Relaxed structures: I4/mmm In(110) on I4/mcm Hf2Ge(211)

8 cells of In(110) on 2 of Hf2Ge(211), with [1-10] along [11-3]; the film is strained by +2.5% and −2.1% in the plane and −0.3% along its normal. The learned potential PET-MAD placed the film on the substrate, for up to three pairs of terminations. DFT then relaxed up to 6 Å on each side of the interface, with the rest of the substrate held and the rest of the film rigid, and the same atoms of each slab alone.

The interface (Ge20Hf40In40), relaxed in r2SCAN+rVV10:
100
Lattice="3.8817 8.2919 0 -10.683 0 0 0 0 35.84" pbc="T T F"
Ge -6.037 1.463 6.501
Ge -0.696 1.463 6.501
Hf -3.487 5.146 6.996
Hf 1.855 5.146 6.996
Hf -6.266 7.273 7.258
Hf -0.924 7.273 7.258
Hf -8.806 1.94 7.366
Hf -3.464 1.94 7.366
Hf -6.259 3.979 7.688
Hf -0.917 3.979 7.688
Ge -3.555 7.856 7.722
Ge 1.787 7.856 7.722
Ge -4.869 5.925 9.214
Ge 0.473 5.925 9.214
Hf -6.027 1.394 9.421
Hf -0.685 1.394 9.421
Hf -8.824 3.535 9.748
Hf -3.482 3.535 9.748
Hf -7.547 6.423 9.883
Hf -2.205 6.423 9.883
Hf -8.848 0.246 10.183
Hf -3.507 0.246 10.183
Ge -6.154 4.028 10.485
Ge -0.813 4.028 10.485
Ge -7.448 2.13 11.751
Ge -2.107 2.13 11.751
Hf -4.739 5.916 11.994
Hf 0.602 5.916 11.994
Hf -2.19 8.032 12.304
Hf 3.152 8.032 12.304
Hf -4.778 2.624 12.482
Hf 0.564 2.624 12.482
Hf -7.569 4.74 12.791
Hf -2.228 4.74 12.791
Ge -8.742 0.235 13.034
Ge -3.401 0.235 13.034
Ge -6.164 6.646 14.336
Ge -0.811 6.632 14.311
Hf -7.328 2.127 14.577
Hf -1.98 2.11 14.571
Hf -4.786 4.249 14.879
Hf 0.565 4.239 14.898
Hf -3.487 7.117 15.047
Hf 1.854 7.127 15.079
Hf -4.801 0.958 15.337
Hf -10.145 0.982 15.374
Ge -7.468 4.744 15.604
Ge -2.104 4.71 15.56
Ge -3.412 2.809 16.899
Ge -8.732 2.859 16.951
Hf -0.751 6.622 17.099
Hf -6.085 6.657 17.164
Hf -7.401 0.45 17.427
Hf -2.011 0.453 17.463
Hf -6.056 3.33 17.5
Hf -0.726 3.376 17.599
Hf -3.542 5.435 17.758
Hf 1.828 5.485 17.948
Ge -4.785 0.885 18.129
Ge -10.07 0.994 18.221
In -2.715 2.423 19.802
In -6.012 4.976 19.835
In -1.438 5.265 19.871
In -3.903 7.306 20.027
In 0.363 7.521 19.96
In 3.274 7.571 20.037
In -6.739 1.899 20.07
In 1.117 3.36 20.113
In -4.28 3.638 22.092
In 2.216 5.544 22.113
In 0.262 1.343 22.166
In -1.913 7.793 22.295
In -2.773 0.611 22.502
In -5.365 6.665 22.515
In -0.868 4.509 22.63
In -7.329 2.606 22.741
In -8.22 0.509 24.752
In -5.064 1.546 24.752
In -1.908 2.582 24.752
In 1.248 3.619 24.752
In -6.279 4.655 24.752
In -3.123 5.692 24.752
In 0.033 6.728 24.752
In 3.189 7.765 24.752
In -2.878 0.502 27.066
In 0.278 1.538 27.066
In -7.249 2.575 27.066
In -4.093 3.611 27.066
In -0.937 4.648 27.066
In 2.219 5.685 27.066
In -5.308 6.721 27.066
In -2.152 7.757 27.066
In -8.22 0.507 29.408
In -5.064 1.544 29.408
In -1.908 2.58 29.408
In 1.248 3.617 29.408
In -6.279 4.653 29.408
In -3.123 5.69 29.408
In 0.033 6.726 29.408
In 3.189 7.763 29.408

The strained slab of I4/mmm In(110) alone (In40), relaxed in r2SCAN+rVV10:
40
Lattice="3.8817 8.2919 0 -10.683 0 0 0 0 22.4" pbc="T T F"
In -8.188 0.599 6.397
In -5.032 1.635 6.397
In -1.876 2.672 6.397
In 1.28 3.708 6.397
In -6.247 4.745 6.397
In -3.091 5.781 6.397
In 0.065 6.818 6.397
In 3.221 7.854 6.397
In -2.846 0.598 8.757
In 0.31 1.634 8.757
In -7.217 2.671 8.757
In -4.061 3.707 8.757
In -0.905 4.744 8.757
In 2.251 5.78 8.757
In -5.276 6.816 8.757
In -2.12 7.853 8.757
In -8.187 0.596 11.2
In -5.031 1.632 11.2
In -1.875 2.669 11.2
In 1.281 3.705 11.2
In -6.246 4.742 11.2
In -3.09 5.778 11.2
In 0.066 6.814 11.2
In 3.222 7.851 11.2
In -2.845 0.588 13.514
In 0.311 1.625 13.514
In -7.216 2.661 13.514
In -4.06 3.698 13.514
In -0.904 4.734 13.514
In 2.252 5.771 13.514
In -5.275 6.807 13.514
In -2.119 7.844 13.514
In -8.187 0.594 15.856
In -5.031 1.63 15.856
In -1.875 2.667 15.856
In 1.281 3.703 15.856
In -6.246 4.74 15.856
In -3.09 5.776 15.856
In 0.066 6.813 15.856
In 3.222 7.849 15.856
